Relaxed point defects in Mo2Te4SbAs3 (P3m1)

Each is one defect in a periodic cell, named by the atoms that it adds and removes. Nearby atoms may have rearranged, and its site needn't be the most stable one. Unless it was free, the lattice is the bulk crystal's, which may come from another functional.

As in place of one Mo atom (As19Mo11Sb6Te24, charge -3, atomic moments summing to 1.8 μB), loosely relaxed in r2SCAN+rVV10:
60
Lattice="0 0 11.9033 10.8452 6.2615 0 0 12.523 0" pbc="T T T"
Mo 1.861 7.309 0.046
Mo 9.019 7.299 0.049
Mo 5.44 7.378 0.047
Mo 7.356 10.437 0.03
Mo 9.248 13.439 0.036
Mo 10.79 16.665 0.049
Mo 0.091 4.156 0.07
Mo 3.674 4.369 0.106
Mo 7.197 4.361 0.123
Mo 3.491 10.43 0.054
Mo 1.602 13.444 0.055
Te 1.911 3.072 1.784
Te 1.743 9.364 1.834
Te 9.101 9.381 1.82
Te 5.435 9.483 1.79
Te 8.973 15.582 1.766
Te 5.442 3.266 1.915
Te 0.146 6.212 1.861
Te 10.71 6.185 1.869
Te 3.659 6.391 1.883
Te 7.212 6.407 1.88
Te 3.385 12.488 1.883
Te 7.462 12.495 1.855
Sb 7.24 4.256 4.781
Sb 3.572 10.406 5.049
As 5.428 13.525 4.982
Sb 0.02 4.168 5.06
As 3.575 4.272 5.089
As 9.05 13.536 5.102
As 1.718 1.003 5.204
As 5.351 7.348 5.249
As 7.233 10.474 5.156
As 10.824 16.751 5.239
As 1.837 7.302 5.337
As 9.07 7.303 5.277
As 7.198 14.604 6.317
As 5.406 5.207 6.451
As 8.97 11.542 6.538
As 5.477 11.57 6.484
As 0.012 2.04 6.641
As 1.881 5.217 6.63
As 9.021 5.224 6.576
As 1.747 11.515 6.616
Sb 3.671 14.635 6.628
As 3.619 8.324 6.695
Sb 7.216 8.4 6.811
Sb 10.763 14.621 6.819
Te 0.154 6.181 10.142
Te 3.348 12.465 10.082
Te 7.495 12.476 10.084
Te 10.717 18.709 10.142
Te 3.667 6.33 10.157
Te 7.202 6.314 10.168
Te 1.751 9.364 10.171
Te 9.133 9.376 10.181
Te 5.415 9.471 10.201
Te 1.935 3.091 10.277
Te 5.429 3.204 10.305
Te 8.916 15.614 10.274
As 5.411 12.516 11.893

As in place of one Mo atom (As19Mo11Sb6Te24, charge -5), relaxed in r2SCAN+rVV10:
60
Lattice="0 0 11.9033 10.8452 6.2615 0 0 12.523 0" pbc="T T T"
Mo 1.874 7.297 0.049
Mo 5.425 7.363 0.047
As 5.414 12.37 0.046
Mo 0.108 4.148 0.084
Mo 3.665 4.4 0.113
Mo 7.208 4.401 0.112
Mo 9.015 7.316 0.063
Mo 3.444 10.433 0.076
Mo 7.415 10.442 0.059
Mo 1.606 13.435 0.098
Mo 9.27 13.429 0.05
Mo 10.761 16.667 0.068
Te 1.935 3.077 1.791
Te 1.712 9.345 1.844
Te 5.435 9.485 1.775
Te 8.94 15.576 1.76
Te 5.442 3.238 1.852
Te 0.165 6.203 1.871
Te 10.69 6.183 1.886
Te 3.661 6.401 1.904
Te 7.203 6.425 1.887
Te 9.137 9.379 1.851
Te 3.365 12.471 1.934
Te 7.51 12.48 1.922
Sb 7.223 4.276 4.696
As 5.42 13.525 4.859
Sb 0.038 4.172 5.048
Sb 3.549 10.37 4.996
As 3.571 4.3 5.073
As 7.237 10.451 5.111
As 9.082 13.547 5.052
As 1.702 1.005 5.152
As 10.812 16.734 5.236
As 9.058 7.315 5.3
As 5.35 7.366 5.293
As 1.832 7.31 5.421
As 7.18 14.601 6.215
As 5.425 5.193 6.439
As 5.465 11.584 6.388
As 8.96 11.555 6.492
As 0.03 2.044 6.638
As 9.002 5.215 6.56
As 1.75 11.523 6.573
Sb 3.692 14.621 6.556
As 1.888 5.196 6.665
As 3.627 8.353 6.753
Sb 7.22 8.432 6.854
Sb 10.725 14.624 6.869
Te 0.161 6.172 10.15
Te 3.663 6.325 10.139
Te 3.339 12.48 10.116
Te 7.498 12.486 10.099
Te 10.722 6.189 10.171
Te 7.206 6.346 10.159
Te 1.727 9.367 10.185
Te 9.157 9.383 10.185
Te 5.419 9.492 10.248
Te 1.952 3.076 10.307
Te 5.435 3.248 10.277
Te 8.903 15.604 10.289

As in place of one Mo atom (As19Mo11Sb6Te24, charge -2, atomic moments summing to 0.8 μB), loosely relaxed in r2SCAN+rVV10:
60
Lattice="0 0 11.9033 10.8452 6.2615 0 0 12.523 0" pbc="T T T"
Mo 1.649 0.971 0.045
Mo 1.857 7.306 0.043
Mo 5.435 7.345 0.048
Mo 9.025 7.304 0.045
Mo 3.532 10.42 0.037
Mo 7.304 10.428 0.008
Mo 9.205 13.463 0.024
Mo 10.808 16.67 0.038
Mo 0.066 4.145 0.07
Mo 3.64 4.293 0.122
Mo 7.207 4.324 0.131
Te 1.865 3.08 1.818
Te 0.106 6.225 1.842
Te 1.767 9.374 1.82
Te 9.055 9.393 1.813
Te 5.43 9.46 1.793
Te 7.404 12.498 1.847
Te 9.005 15.594 1.783
Te 10.748 18.726 1.847
Te 3.644 6.352 1.873
Te 7.223 6.385 1.873
Te 3.439 12.493 1.864
Te 5.437 3.281 1.97
Sb 7.268 4.243 4.848
Sb 0.004 4.173 5.03
As 5.446 13.528 5.044
As 3.585 4.265 5.05
Sb 3.58 10.437 5.078
As 9.035 13.544 5.135
As 1.734 1.001 5.231
As 5.363 7.351 5.225
As 7.226 10.491 5.18
As 1.84 7.321 5.274
As 9.08 7.297 5.276
As 10.83 16.773 5.266
As 5.385 5.218 6.436
As 7.208 14.603 6.389
As 8.985 11.535 6.549
As 5.483 11.569 6.537
As 0.013 2.063 6.628
Sb 3.671 2.146 6.644
As 1.882 5.235 6.565
As 9.036 5.243 6.615
As 3.616 8.311 6.661
As 1.754 11.52 6.653
Sb 7.219 8.393 6.799
Sb 10.794 14.616 6.804
Te 3.36 12.448 10.036
Te 7.477 12.456 10.026
Te 10.749 6.208 10.149
Te 1.896 3.11 10.242
Te 0.128 6.186 10.15
Te 3.657 6.274 10.176
Te 7.207 6.286 10.175
Te 1.768 9.359 10.169
Te 5.406 9.426 10.175
Te 9.107 9.375 10.176
Te 8.937 15.631 10.247
Te 5.428 15.646 10.391
As 5.412 12.637 11.83

As in place of one Mo atom (As19Mo11Sb6Te24, charge -4, atomic moments summing to 1 μB), relaxed in r2SCAN+rVV10:
60
Lattice="0 0 11.9033 10.8452 6.2615 0 0 12.523 0" pbc="T T T"
Mo 1.867 7.291 0.044
Mo 5.439 7.361 0.04
Mo 7.369 10.436 0.049
As 5.398 12.495 0.035
Mo 9.264 13.433 0.049
Mo 1.622 0.951 0.09
Mo 0.108 4.159 0.078
Mo 3.656 4.35 0.102
Mo 7.2 4.378 0.107
Mo 9.032 7.295 0.053
Mo 3.476 10.424 0.073
Mo 10.789 16.676 0.06
Te 1.915 3.091 1.808
Te 1.731 9.341 1.838
Te 9.12 9.376 1.826
Te 5.434 9.468 1.789
Te 8.962 15.587 1.763
Te 5.439 3.23 1.87
Te 0.157 6.209 1.872
Te 10.719 6.193 1.877
Te 3.668 6.371 1.881
Te 7.214 6.409 1.879
Te 3.373 12.463 1.94
Te 7.483 12.481 1.899
Sb 7.221 4.28 4.737
As 5.423 13.529 4.862
Sb 3.551 10.363 5.005
Sb 0.026 4.17 5.071
As 3.573 4.301 5.085
As 7.238 10.451 5.116
As 9.072 13.549 5.076
As 1.7 1.011 5.153
As 10.808 16.744 5.232
As 9.058 7.315 5.309
As 5.343 7.362 5.315
As 1.841 7.308 5.412
As 7.171 14.598 6.24
As 5.465 11.587 6.387
As 5.415 5.191 6.466
As 8.948 11.554 6.51
As 0.029 2.037 6.649
As 9.004 5.216 6.573
As 1.751 11.525 6.567
Sb 3.691 14.614 6.557
As 1.885 5.198 6.665
As 3.618 8.352 6.764
Sb 7.221 8.434 6.853
Sb 10.736 14.634 6.851
Te 0.148 6.179 10.142
Te 3.355 12.474 10.105
Te 7.47 12.495 10.11
Te 3.67 6.305 10.151
Te 7.214 6.326 10.154
Te 1.746 9.365 10.183
Te 9.143 9.384 10.194
Te 5.416 9.479 10.223
Te 10.754 18.721 10.161
Te 1.929 3.086 10.276
Te 5.433 3.228 10.252
Te 8.921 15.611 10.282

Te in place of one Mo atom (As18Mo11Sb6Te25, charge -2), relaxed in r2SCAN+rVV10:
60
Lattice="0 0 11.9033 10.8452 6.2615 0 0 12.523 0" pbc="T T T"
Mo 1.891 7.272 0.038
Mo 5.418 7.385 0.028
Mo 9.076 7.395 0.028
Mo 7.463 10.387 0.037
Te 4.783 13.185 0.019
Mo 1.829 13.375 0.047
Mo 0.069 4.151 0.053
Mo 7.285 4.304 0.083
Mo 3.69 4.407 0.051
Mo 3.476 10.566 0.069
Mo 9.18 13.551 0.058
Mo 10.745 16.66 0.055
Te 1.959 3.085 1.74
Te 5.47 9.532 1.736
Te 5.445 3.302 1.833
Te 0.111 6.227 1.831
Te 10.767 6.23 1.808
Te 7.25 6.404 1.811
Te 1.727 9.346 1.796
Te 7.388 12.462 1.813
Te 8.992 15.621 1.843
Te 3.68 6.388 1.885
Te 9.167 9.389 1.875
Te 3.204 12.311 2.251
Sb 7.223 4.278 4.886
As 5.435 13.538 4.894
Sb 3.591 10.305 5.02
As 9.066 13.518 5.026
Sb 0.071 4.14 5.129
As 7.263 10.421 5.105
As 10.803 16.738 5.133
As 1.706 1.031 5.201
As 3.599 4.287 5.215
As 9.081 7.317 5.344
As 1.889 7.27 5.39
As 5.358 7.314 5.391
As 7.211 14.541 6.28
As 5.495 11.567 6.373
As 1.735 11.471 6.5
As 8.959 11.547 6.493
As 5.426 5.181 6.608
Sb 3.708 14.569 6.623
As 9.068 17.725 6.58
As 0.035 2.022 6.719
As 1.885 5.212 6.727
As 3.616 8.324 6.795
Sb 10.755 14.632 6.751
Sb 7.236 8.433 6.875
Te 3.226 12.29 9.775
Te 3.675 6.365 10.103
Te 9.181 9.409 10.11
Te 5.46 3.301 10.206
Te 0.087 6.225 10.175
Te 7.247 6.347 10.187
Te 1.733 9.366 10.216
Te 7.39 12.473 10.187
Te 8.963 15.627 10.193
Te 10.781 18.735 10.185
Te 1.952 3.086 10.266
Te 5.446 9.551 10.256

Te in place of one Mo atom (As18Mo11Sb6Te25, charge -4), relaxed in r2SCAN+rVV10:
60
Lattice="0 0 11.9033 10.8452 6.2615 0 0 12.523 0" pbc="T T T"
Mo 3.643 10.542 0.033
Mo 2.135 13.436 0.034
Mo 5.504 13.498 0.02
Mo 9.084 13.904 0.037
Mo 7.345 16.679 0.033
Mo 10.84 16.791 0.02
Mo 3.788 4.07 0.052
Mo 5.284 7.217 0.068
Mo 8.835 7.431 0.075
Mo 1.814 7.514 0.057
Te 10.16 10.047 0.1
Mo 7.242 10.198 0.077
Te 0.047 0.177 1.697
Te 7.409 12.47 1.704
Te 2.014 2.989 1.811
Te 3.47 6.168 1.796
Te 7.111 6.188 1.812
Te 5.298 9.322 1.805
Te 1.814 9.566 1.828
Te 10.831 12.77 1.816
Te 5.576 15.569 1.818
Te 3.817 12.507 1.908
Te 9.125 15.831 1.903
Te 8.554 9.108 2.308
Sb 0.014 4.173 4.599
As 3.691 4.152 5.043
As 5.313 7.241 4.958
As 9.1 7.162 5.049
As 1.826 7.385 5.037
As 7.133 10.562 5.015
Sb 3.578 10.522 5.227
As 8.981 13.639 5.241
Sb 7.291 16.639 5.223
As 1.842 13.476 5.284
As 5.502 13.562 5.443
As 0.035 10.521 5.472
As 1.823 5.231 6.241
As 10.807 8.398 6.336
As 9.053 11.422 6.304
As 5.317 5.315 6.506
As 3.645 8.207 6.503
Sb 7.187 8.338 6.459
As 9.089 5.346 6.744
As 5.565 11.466 6.714
Sb 0.076 8.24 6.849
As 7.297 14.527 6.829
Sb 3.577 2.21 6.863
As 1.775 11.568 6.869
Te 8.649 9.168 9.798
Te 3.797 12.497 10.054
Te 9.105 15.815 10.06
Te 3.485 6.179 10.216
Te 7.115 6.23 10.207
Te 5.336 9.307 10.216
Te 1.828 9.526 10.151
Te 5.554 15.599 10.158
Te 0.02 0.2 10.296
Te 1.938 3.048 10.252
Te 0.001 6.411 10.262
Te 7.417 12.432 10.291

Te in place of one Mo atom (As18Mo11Sb6Te25, charge -3, atomic moments summing to 1 μB), relaxed in r2SCAN+rVV10:
60
Lattice="0 0 11.9033 10.8452 6.2615 0 0 12.523 0" pbc="T T T"
Mo 1.895 7.275 0.04
Mo 5.414 7.404 0.03
Mo 9.087 7.399 0.027
Mo 7.52 10.344 0.039
Te 4.777 13.186 0.017
Mo 1.821 13.352 0.05
Mo 0.083 4.148 0.054
Mo 7.249 4.351 0.085
Mo 3.682 4.473 0.062
Mo 3.445 10.574 0.068
Mo 9.206 13.504 0.06
Mo 10.724 16.652 0.057
Te 1.976 3.072 1.729
Te 5.466 9.564 1.716
Te 5.436 3.311 1.829
Te 0.132 6.216 1.842
Te 10.756 6.218 1.812
Te 7.248 6.44 1.818
Te 1.705 9.344 1.797
Te 7.397 12.442 1.803
Te 8.95 15.602 1.818
Te 3.687 6.427 1.909
Te 9.204 9.379 1.895
Te 3.194 12.301 2.257
Sb 7.217 4.293 4.862
As 5.434 13.537 4.852
Sb 3.587 10.282 4.991
As 9.075 13.515 4.998
Sb 0.083 4.14 5.126
As 7.267 10.407 5.092
As 10.794 16.731 5.123
As 1.703 1.028 5.18
As 3.599 4.295 5.229
As 1.894 7.268 5.426
As 5.363 7.315 5.429
As 9.075 7.32 5.369
As 7.211 14.541 6.24
As 5.489 11.565 6.337
As 1.738 11.464 6.477
As 8.959 11.551 6.476
As 5.438 5.167 6.625
Sb 3.713 14.556 6.604
As 9.064 17.715 6.583
As 0.051 2.021 6.721
As 1.883 5.203 6.755
As 3.619 8.342 6.822
Sb 10.739 14.632 6.756
Sb 7.24 8.45 6.908
Te 3.211 12.287 9.772
Te 3.679 6.392 10.091
Te 9.217 9.399 10.09
Te 5.444 3.307 10.226
Te 0.108 6.212 10.166
Te 7.245 6.377 10.182
Te 1.712 9.364 10.218
Te 7.399 12.453 10.2
Te 8.921 15.607 10.218
Te 10.774 18.721 10.184
Te 1.976 3.077 10.288
Te 5.445 9.581 10.278

Te in place of one Sb atom (As18Mo12Sb5Te25, charge -1), loosely relaxed in r2SCAN+rVV10:
60
Lattice="0 0 11.9033 10.8452 6.2615 0 0 12.523 0" pbc="T T T"
Mo 3.645 10.448 0.017
Mo 5.439 13.57 0.023
Mo 7.238 16.686 0.03
Te 1.838 3.135 1.743
Te 0.016 6.284 1.74
Te 9.04 9.396 1.741
Te 5.414 3.128 1.782
Te 3.624 6.277 1.763
Te 7.242 6.261 1.778
Te 1.822 9.404 1.772
Te 5.467 9.406 1.765
Te 0.001 12.517 1.764
Te 3.636 12.531 1.782
Te 7.245 12.527 1.799
Te 9.071 15.631 1.768
Te 10.837 10.431 4.671
As 3.601 4.241 5.04
As 1.741 13.509 5.028
As 8.978 7.282 5.096
Sb 3.674 10.438 5.119
Sb 7.231 16.599 5.075
As 1.774 7.339 5.186
As 5.37 7.32 5.192
As 10.815 16.681 5.181
As 5.535 13.484 5.374
As 7.405 10.596 5.753
As 8.958 13.336 5.794
As 1.724 5.181 6.349
As 10.814 8.389 6.301
As 5.321 5.238 6.495
As 9.099 5.283 6.519
As 1.713 11.545 6.511
Sb 3.517 2.126 6.626
As 3.583 8.237 6.596
As 5.385 11.503 6.834
As 7.157 14.625 6.845
Sb 7.229 8.216 6.854
Sb 0.077 8.418 6.913
As 8.986 11.489 7.41
Te 0.013 0.011 10.111
Te 1.812 3.131 10.116
Te 7.233 6.219 10.148
Te 0.017 6.276 10.121
Te 3.628 6.273 10.112
Te 1.86 9.426 10.141
Te 5.438 9.401 10.13
Te 9.052 9.387 10.131
Te 3.623 12.532 10.148
Te 7.235 12.531 10.098
Te 5.433 15.657 10.144
Te 9.036 15.656 10.146
Mo 1.815 1.047 11.9
Mo 0.028 4.176 11.892
Mo 3.626 4.191 11.888
Mo 1.84 7.333 11.889
Mo 5.443 7.305 11.895
Mo 9.044 7.287 11.897
Mo 0.028 10.444 11.886
Mo 7.245 10.479 11.88
Mo 9.015 13.55 11.883

Te in place of one Sb atom (As18Mo12Sb5Te25, charge -3), loosely relaxed in r2SCAN+rVV10:
60
Lattice="0 0 11.9033 10.8452 6.2615 0 0 12.523 0" pbc="T T T"
Mo 1.809 1.047 0.027
Mo 1.813 7.288 0.028
Mo 5.403 7.281 0.03
Mo 9.021 7.301 0.017
Mo 7.216 10.45 0.033
Mo 9.008 13.564 0.028
Mo 10.833 16.685 0.012
Mo 3.552 4.202 0.055
Mo 7.246 4.186 0.079
Mo 3.587 10.411 0.096
Mo 10.804 10.423 0.098
Mo 5.411 13.504 0.055
Te 1.78 3.112 1.839
Te 5.394 3.118 1.804
Te 3.597 6.266 1.836
Te 7.225 6.279 1.819
Te 1.764 9.369 1.819
Te 5.419 9.373 1.821
Te 8.994 9.366 1.824
Te 3.583 12.513 1.838
Te 7.224 12.509 1.831
Te 10.829 12.531 1.819
Te 9.051 15.644 1.817
Te 10.837 18.778 1.79
As 3.512 4.188 4.839
As 5.389 13.462 4.823
Sb 7.226 4.172 4.947
As 5.39 7.266 5.137
Sb 3.546 10.429 5.074
Sb 10.803 10.388 5.082
As 8.991 13.557 5.15
As 1.816 7.293 5.179
As 7.235 10.449 5.172
As 9.185 7.263 5.269
As 0.048 10.575 5.288
As 2.233 1.288 5.656
As 5.206 5.114 6.345
As 7.027 14.473 6.338
As 1.955 5.19 6.424
As 5.475 11.614 6.409
As 3.63 8.25 6.542
As 8.952 11.536 6.557
As 9.032 17.735 6.597
As 0.047 2.057 6.715
Sb 7.252 8.309 6.746
As 1.815 11.536 6.726
Sb 10.828 14.635 6.763
Te 3.769 2.187 7.596
Te 3.601 6.24 10.147
Te 1.764 3.141 10.174
Te 5.406 3.124 10.239
Te 7.209 6.235 10.171
Te 10.841 6.262 10.161
Te 1.814 9.38 10.174
Te 5.387 9.395 10.189
Te 9.025 9.402 10.177
Te 3.601 12.488 10.17
Te 7.202 12.522 10.15
Te 10.827 12.488 10.19
Te 9 15.651 10.169

Te in place of one Sb atom (As18Mo12Sb5Te25, charge -5), loosely relaxed in r2SCAN+rVV10:
60
Lattice="0 0 11.9033 10.8452 6.2615 0 0 12.523 0" pbc="T T T"
Mo 1.835 7.293 0.002
Mo 9.103 7.31 0.013
Mo 5.388 7.545 0.001
Mo 3.932 10.385 0.025
Mo 5.365 13.606 0.036
Mo 7.32 16.492 0.016
Te 7.194 6.22 1.675
Te 0.014 6.284 1.744
Te 3.659 6.283 1.74
Te 9.086 9.398 1.744
Te 1.836 9.489 1.658
Te 3.555 12.517 1.733
Te 7.287 12.486 1.673
Te 0.013 0.016 1.783
Te 1.877 3.157 1.785
Te 5.418 15.646 1.794
Te 9.064 15.64 1.922
Te 5.51 9.399 1.992
Te 10.788 10.417 4.605
As 3.594 4.221 5.023
As 1.716 0.999 5.055
As 8.998 7.247 5.065
As 1.747 7.329 5.092
Sb 3.62 10.475 5.054
Sb 7.209 16.618 5.092
As 5.382 7.313 5.159
As 5.565 13.474 5.306
As 10.815 16.663 5.285
As 7.443 10.564 5.746
As 8.978 13.338 5.836
As 1.691 5.18 6.297
As 10.779 8.418 6.309
As 5.277 5.249 6.505
As 3.556 8.247 6.503
Sb 3.557 2.108 6.619
As 9.08 5.296 6.573
As 1.721 11.569 6.568
As 5.399 11.485 6.774
As 7.142 14.613 6.843
Sb 7.239 8.176 6.859
Sb 0.149 8.354 6.971
As 8.926 11.5 7.447
Te 5.467 9.401 9.935
Te 1.835 3.17 10.048
Te 9.037 15.67 9.98
Te 0.031 6.278 10.135
Te 3.647 6.29 10.141
Te 10.832 6.284 10.108
Te 9.081 9.377 10.146
Te 5.425 15.628 10.125
Te 3.576 12.508 10.192
Te 7.189 6.203 10.263
Te 1.858 9.509 10.278
Te 7.235 12.501 10.273
Mo 1.746 1.17 11.881
Mo 3.62 4.14 11.877
Mo 0.119 4.162 11.894
Mo 7.143 10.233 11.897
Mo 9.124 13.752 11.886
Mo 10.632 16.729 11.898

Te in place of one Sb atom (As18Mo12Sb5Te25, charge -7), relaxed in r2SCAN+rVV10:
60
Lattice="0 0 11.9033 10.8452 6.2615 0 0 12.523 0" pbc="T T T"
Mo 0.044 4.245 0.042
Mo 8.78 7.037 0.009
Mo 5.661 7.108 0.014
Mo 1.545 7.35 0.002
Mo 7.155 10.382 0
Mo 9.046 13.311 0.004
Mo 1.932 13.605 0.03
Mo 10.773 16.662 0.026
Mo 3.533 4.192 0.059
Mo 7.369 4.493 0.059
Mo 3.372 10.516 0.092
Mo 5.354 13.339 0.054
Te 10.823 6.299 1.739
Te 3.559 6.387 1.671
Te 5.297 9.306 1.701
Te 9.023 9.268 1.69
Te 8.962 15.521 1.735
Te 5.49 15.641 1.696
Te 1.794 3.139 1.83
Te 1.638 9.381 1.84
Te 7.212 12.386 1.794
Te 3.561 12.519 1.912
Te 10.796 12.467 1.893
Te 7.222 6.272 2.089
As 5.518 13.543 4.659
As 3.713 4.419 4.76
Sb 3.495 10.398 4.915
As 1.779 7.293 5.022
As 8.949 13.477 5.024
As 7.257 10.4 5.101
Sb 0.023 3.825 5.186
As 5.376 7.251 5.234
Sb 7.314 16.715 5.227
As 10.844 16.99 5.184
As 3.246 1.926 5.254
As 9.134 7.362 5.809
As 5.432 11.627 6.233
As 1.966 5.222 6.324
As 1.841 11.789 6.364
As 3.525 8.258 6.484
As 8.996 11.496 6.469
As 7.008 14.384 6.456
As 5.234 5.097 6.575
Sb 10.774 14.677 6.556
Sb 6.989 8.492 6.938
As 9.163 17.675 6.87
As 0.069 2.059 7.118
Te 4.113 14.865 7.669
Te 7.199 6.206 9.869
Te 10.797 12.447 10.032
Te 1.687 9.412 10.137
Te 7.16 12.415 10.113
Te 3.566 12.452 10.118
Te 1.795 3.153 10.17
Te 3.554 6.323 10.248
Te 10.836 6.286 10.219
Te 9.029 9.282 10.246
Te 8.941 15.535 10.229
Te 5.223 9.318 10.284
Te 5.51 15.631 10.397

Te in place of one As atom (As17Mo12Sb6Te25, charge +1), relaxed in r2SCAN+rVV10:
60
Lattice="0 0 11.9033 10.8452 6.2615 0 0 12.523 0" pbc="T T T"
Mo 3.617 4.192 0.046
Mo 1.818 7.302 0.031
Mo 5.43 7.307 0.039
Mo 9.042 7.3 0.039
Mo 0.011 10.441 0.029
Mo 7.23 10.439 0.034
Mo 1.806 13.559 0.047
Mo 5.439 13.566 0.037
Mo 9.038 13.576 0.025
Mo 0.006 4.177 0.066
Mo 3.629 10.445 0.06
Mo 7.234 16.695 0.059
Te 1.819 3.125 1.821
Te 5.416 3.127 1.814
Te 3.621 6.278 1.817
Te 7.233 6.264 1.818
Te 1.807 9.384 1.806
Te 5.437 9.389 1.816
Te 9.024 9.388 1.813
Te 3.628 12.536 1.819
Te 7.248 12.522 1.809
Te 10.842 12.546 1.808
Te 9.057 15.65 1.808
Te 10.843 18.777 1.814
Sb 0.09 4.111 4.924
Sb 3.588 10.39 5.031
Sb 7.229 16.67 5.04
As 3.633 4.195 5.172
As 5.348 7.228 5.187
As 1.827 7.282 5.225
As 9.061 7.257 5.152
As 7.12 10.421 5.209
As 1.792 13.485 5.168
As 5.477 13.523 5.232
As 10.838 16.736 5.227
As 8.997 13.641 5.294
As 0.014 1.993 6.507
As 1.868 5.211 6.547
As 5.365 5.211 6.582
As 9.076 5.255 6.58
As 3.623 8.259 6.598
As 1.765 11.49 6.595
As 5.417 11.485 6.606
Te 9.021 11.438 6.714
As 7.192 14.573 6.658
Sb 7.206 8.265 6.751
Sb 0.048 8.388 6.846
Sb 3.597 14.597 6.754
Te 0 0.003 10.168
Te 1.802 3.133 10.193
Te 5.423 3.14 10.185
Te 0.003 6.248 10.181
Te 7.23 6.246 10.181
Te 3.624 6.265 10.165
Te 1.835 9.399 10.181
Te 5.418 9.395 10.177
Te 9.052 9.393 10.188
Te 3.618 12.52 10.184
Te 7.231 12.518 10.165
Te 9.031 15.67 10.172

Te in place of one As atom (As17Mo12Sb6Te25, charge -1), loosely relaxed in r2SCAN+rVV10:
60
Lattice="0 0 11.9033 10.8452 6.2615 0 0 12.523 0" pbc="T T T"
Mo 5.447 7.313 0.017
Mo 7.265 16.707 0.002
Te 5.428 3.175 1.711
Te 9.035 9.416 1.737
Te 3.642 12.527 1.728
Te 7.271 12.523 1.712
Te 0.006 0.012 1.758
Te 1.823 3.151 1.761
Te 0.039 6.287 1.759
Te 3.631 6.273 1.765
Te 7.254 6.276 1.774
Te 1.847 9.409 1.757
Te 5.456 9.408 1.789
Te 9.084 15.653 1.761
Te 5.417 13.562 4.591
Sb 7.22 16.684 4.925
As 3.533 4.257 5.074
Sb 10.723 10.454 5.073
As 8.997 7.326 5.201
As 0.017 10.475 5.195
As 1.67 13.484 5.179
As 1.844 7.328 5.313
As 9.001 13.448 5.296
As 5.319 7.337 5.364
Sb 3.804 10.532 5.555
As 7.04 10.6 5.795
As 7.08 14.467 6.416
As 5.334 5.153 6.496
As 9.045 5.239 6.498
Sb 3.67 14.559 6.532
As 1.823 5.207 6.555
As 10.807 8.285 6.564
As 1.644 11.551 6.691
As 3.554 8.212 6.833
As 9.063 11.525 6.826
Sb 10.789 14.654 6.811
Sb 7.235 8.246 6.954
As 5.412 11.49 7.426
Te 0.006 0.018 10.114
Te 1.821 3.133 10.103
Te 5.455 3.16 10.099
Te 7.24 6.249 10.137
Te 0.043 6.277 10.11
Te 3.655 6.275 10.117
Te 1.848 9.412 10.125
Te 5.434 9.377 10.094
Te 9.068 9.409 10.123
Te 3.624 12.532 10.123
Te 7.269 12.539 10.099
Te 9.049 15.673 10.117
Mo 1.807 1.061 11.896
Mo 0.032 4.203 11.89
Mo 3.623 4.195 11.866
Mo 1.84 7.317 11.878
Mo 9.057 7.314 11.882
Mo 3.67 10.427 11.885
Mo 7.221 10.429 11.853
Mo 0.028 10.459 11.88
Mo 5.454 13.598 11.863
Mo 9.091 13.583 11.876
